Relaxed surfaces of CdHfO3 (R-3)

Miller indices refer to the conventional cell with roughly a = 5.5 Å, c = 14.9 Å. A slab's termination, or an adsorbate's site, needn't be the most stable one. Unless it was free, the lattice is the bulk crystal's, which may come from another functional.

A (0001) slab with H2O added as an adsorbate (12 Cd, 2 H, 12 Hf and 37 O atoms), relaxed in r2SCAN with the first 18 atoms held:
63
Lattice="0 9.5563 0 -8.276 4.7781 0 0 0 24.0523" pbc="T T F"
Cd -8.275 4.785 6.746
Cd -2.757 4.785 6.745
Cd -5.516 9.562 6.746
O -1.089 1.766 7.125
O -3.742 2.963 7.121
O -6.205 4.841 7.122
O -0.687 4.84 7.122
O -3.848 6.544 7.125
O -6.501 7.741 7.121
O -0.984 7.741 7.12
O -3.446 9.619 7.121
O -6.606 11.322 7.125
Hf -5.517 3.188 8.068
Hf 0 3.188 8.069
Hf -2.759 7.967 8.068
Hf -2.762 1.598 8.401
Hf -5.521 6.376 8.401
Hf -0.004 6.376 8.401
O -1.68 3.059 9.392
O -4.79 4.708 9.395
O -7.326 6.58 9.396
O -1.811 6.578 9.39
O -4.437 7.836 9.39
O -7.558 9.486 9.397
O -2.043 9.485 9.391
O -4.57 11.355 9.396
O -7.196 12.619 9.387
Cd -5.52 9.552 10.342
Cd -0.012 9.559 10.343
Cd -2.759 4.783 10.359
Cd -5.52 3.191 11.181
Cd -0.008 3.192 11.221
Cd -2.765 7.967 11.188
O -0.978 1.381 12.132
O -6.6 4.908 12.143
O -1.118 4.925 12.133
O -6.214 8.04 12.133
O -0.73 8.042 12.13
O -6.476 10.955 12.139
O -3.506 3.266 12.183
O -3.72 6.192 12.184
O -3.838 9.673 12.182
Hf -5.552 6.364 13.136
Hf -0.018 6.368 13.135
Hf -2.76 1.599 13.162
Hf -2.767 4.783 13.492
Hf -5.552 9.577 13.457
Hf -0.024 9.561 13.461
O -2.037 3.137 14.425
O -4.547 5.028 14.447
O -7.223 6.209 14.376
O -1.687 6.223 14.417
O -7.332 9.767 14.37
O -1.788 9.781 14.432
O -4.447 10.978 14.424
O -7.602 12.687 14.406
O -4.926 7.921 14.52
Cd -2.815 7.97 14.75
Cd -5.531 12.747 14.767
Cd -0.016 3.195 15.075
H -5.895 7.851 15.972
O -6.591 7.773 16.68
H -6.591 6.826 16.861

A (0001) slab with NH3 added as an adsorbate (12 Cd, 3 H, 12 Hf, 1 N and 36 O atoms), relaxed in r2SCAN with the first 18 atoms held:
64
Lattice="0 9.5563 0 -8.276 4.7781 0 0 0 24.0523" pbc="T T F"
Cd -8.275 4.785 6.746
Cd -2.757 4.785 6.745
Cd -5.516 9.562 6.746
O -1.089 1.766 7.125
O -3.742 2.963 7.121
O -6.205 4.841 7.122
O -0.687 4.84 7.122
O -3.848 6.544 7.125
O -6.501 7.741 7.121
O -0.984 7.741 7.12
O -3.446 9.619 7.121
O -6.606 11.322 7.125
Hf -5.517 3.188 8.068
Hf 0 3.188 8.069
Hf -2.759 7.967 8.068
Hf -2.762 1.598 8.401
Hf -5.521 6.376 8.401
Hf -0.004 6.376 8.401
O -1.677 3.056 9.389
O -4.798 4.708 9.395
O -7.327 6.578 9.392
O -1.813 6.575 9.39
O -4.441 7.844 9.391
O -7.556 9.485 9.39
O -2.036 9.485 9.395
O -4.568 11.354 9.394
O -7.196 12.614 9.394
Cd -0.002 0.005 10.348
Cd -2.762 4.772 10.349
Cd -5.529 9.559 10.357
Cd -0.004 3.187 11.185
Cd -2.766 7.965 11.178
Cd -5.522 12.742 11.222
O -3.468 3.247 12.132
O -6.626 4.934 12.129
O -1.089 4.9 12.147
O -3.718 6.176 12.147
O -0.742 8.034 12.149
O -6.479 10.916 12.129
O -0.951 1.407 12.181
O -6.265 8.027 12.179
O -3.84 9.668 12.183
Hf -5.513 6.346 13.146
Hf -8.274 11.143 13.14
Hf -2.771 11.148 13.159
Hf -2.775 4.767 13.468
Hf -0.002 9.53 13.468
Hf -5.531 9.558 13.484
O -2.093 3.125 14.443
O -4.55 4.972 14.379
O -1.679 6.19 14.415
O -4.861 7.895 14.445
O -7.308 9.778 14.432
O -1.77 9.783 14.439
O -4.46 11.001 14.42
O -7.564 12.667 14.376
O -7.173 6.14 14.497
Cd -0.005 3.152 14.694
Cd -2.775 7.958 14.717
Cd -5.512 12.7 15.112
H -6.502 5.251 16.202
N -6.158 4.515 16.831
H -6.918 4.226 17.434
H -5.417 4.909 17.395

A (0001) slab (12 Cd, 12 Hf and 36 O atoms), relaxed in r2SCAN with the first 18 atoms held:
60
Lattice="0 9.5563 0 -8.276 4.7781 0 0 0 24.0523" pbc="T T F"
Cd -8.275 4.785 6.746
Cd -2.757 4.785 6.745
Cd -5.516 9.562 6.746
O -1.089 1.766 7.125
O -3.742 2.963 7.121
O -6.205 4.841 7.122
O -0.687 4.84 7.122
O -3.848 6.544 7.125
O -6.501 7.741 7.121
O -0.984 7.741 7.12
O -3.446 9.619 7.121
O -6.606 11.322 7.125
Hf -5.517 3.188 8.068
Hf 0 3.188 8.069
Hf -2.759 7.967 8.068
Hf -2.762 1.598 8.401
Hf -5.521 6.376 8.401
Hf -0.004 6.376 8.401
O -1.679 3.059 9.392
O -4.796 4.707 9.393
O -7.328 6.576 9.393
O -1.811 6.577 9.392
O -4.438 7.839 9.39
O -7.555 9.486 9.393
O -2.038 9.486 9.393
O -4.569 11.355 9.393
O -7.196 12.616 9.391
Cd -2.763 4.779 10.353
Cd -5.522 9.558 10.354
Cd -0.006 9.557 10.352
Cd -5.522 3.189 11.193
Cd -0.005 3.189 11.193
Cd -2.764 7.967 11.193
O -0.958 1.392 12.153
O -3.49 3.26 12.153
O -6.607 4.908 12.154
O -1.09 4.908 12.154
O -3.717 6.169 12.152
O -6.248 8.039 12.152
O -0.731 8.039 12.153
O -3.848 9.686 12.155
O -6.475 10.948 12.152
Hf -5.524 6.369 13.144
Hf -0.006 6.37 13.145
Hf -2.765 11.149 13.145
Hf -2.768 4.781 13.478
Hf -5.527 9.557 13.478
Hf -0.01 9.558 13.478
O -2.082 3.128 14.424
O -4.543 5.006 14.425
O -7.197 6.203 14.42
O -1.68 6.203 14.421
O -4.839 7.905 14.423
O -7.303 9.784 14.425
O -1.785 9.784 14.426
O -4.438 10.979 14.421
O -7.598 12.684 14.424
Cd -0.012 3.184 14.802
Cd -2.77 7.962 14.804
Cd -5.527 12.739 14.802
